Relaxed structures from a DFT study of the aqueous cleavage of the Si-O bond of Si(OH)F2-OH by OH⁻; 3 further explicit waters

They can include metastable forms and fragments. Learned potentials proposed many of the starting structures.

The reactants' complex (2 F, 9 H, 6 O and 1 Si atoms, charge -1, singlet), relaxed in B3LYP-D4 in a continuum of water:
18
pbc="F F F"
O -1.026 1.443 -1.494
Si -0.974 -0.148 -1.833
F -2.162 -0.363 -2.918
F 0.337 -0.387 -2.766
O -1.034 -1.159 -0.636
O -1.737 -0.2 1.751
O 1.258 -1.799 0.527
O 2.275 0.719 0.763
O -0.184 1.974 0.99
H -0.714 1.712 -0.581
H -1.33 -0.776 2.414
H -1.507 -0.613 0.868
H 0.394 -1.609 0.053
H 1.75 -2.388 -0.063
H 2.683 0.957 -0.084
H 1.969 -0.218 0.645
H 0.725 1.588 0.948
H -0.725 1.267 1.417

The products' complex (2 F, 9 H, 6 O and 1 Si atoms, charge -1, singlet), relaxed in B3LYP-D4 in a continuum of water:
18
pbc="F F F"
O -2.244 -2.163 0.283
Si -1.39 -0.811 -0.209
F -2.806 -0.229 -0.994
F 0.037 -1.382 0.577
O 2.035 0.261 -1.858
O -1.339 0.559 0.772
O -0.545 -0.823 -1.664
O 0.77 2.114 1.584
O 2.421 -0.035 0.948
H -1.715 -2.783 0.804
H 1.99 0.806 1.224
H 1.129 -0.119 -1.835
H -1.081 -0.535 -2.417
H -2.078 1.164 0.61
H 1.658 -0.643 0.878
H 2.316 0.215 -0.92
H 0 1.573 1.28
H 0.841 2.831 0.937

An intermediate (2 F, 9 H, 6 O and 1 Si atoms, charge -1, singlet), relaxed in B3LYP-D4 in a continuum of water:
18
pbc="F F F"
O 1.747 0.738 -2.423
Si 0.597 0.791 -1.209
F 0.324 2.485 -1.491
F 0.86 -0.873 -0.923
O 1.059 1.115 0.378
O -0.147 -2.437 1.125
O 0.601 -0.268 2.702
O -1.016 0.454 -1.548
O -2.52 -1.19 0.159
H 1.883 1.593 -2.857
H 1.042 2.059 0.592
H 0.077 -1.777 1.821
H 0.757 0.251 1.874
H -0.157 0.162 3.125
H -1.529 1.242 -1.777
H 0.257 -2.038 0.329
H -2.034 -0.598 -0.457
H -1.801 -1.709 0.579

An intermediate (2 F, 9 H, 6 O and 1 Si atoms, charge -1, singlet), relaxed in B3LYP-D4 in a continuum of water:
18
pbc="F F F"
O -0.538 1.214 2.324
Si -0.272 -0.321 1.738
F 1.05 -1.158 2.231
F -1.214 -1.051 2.937
O 0.961 0.555 0.56
O -1.139 -0.959 0.512
O 1.88 -1.02 -1.34
O -0.549 -0.489 -1.961
O -0.251 1.971 -1.304
H -1.181 1.245 3.047
H 1.433 -0.075 -0.068
H -0.918 -0.78 -0.47
H 0.931 -0.93 -1.714
H 1.974 -1.949 -1.083
H -0.478 1.05 -1.689
H -1.112 -0.879 -2.644
H 0.519 1.223 -0.053
H -1.095 2.353 -1.021
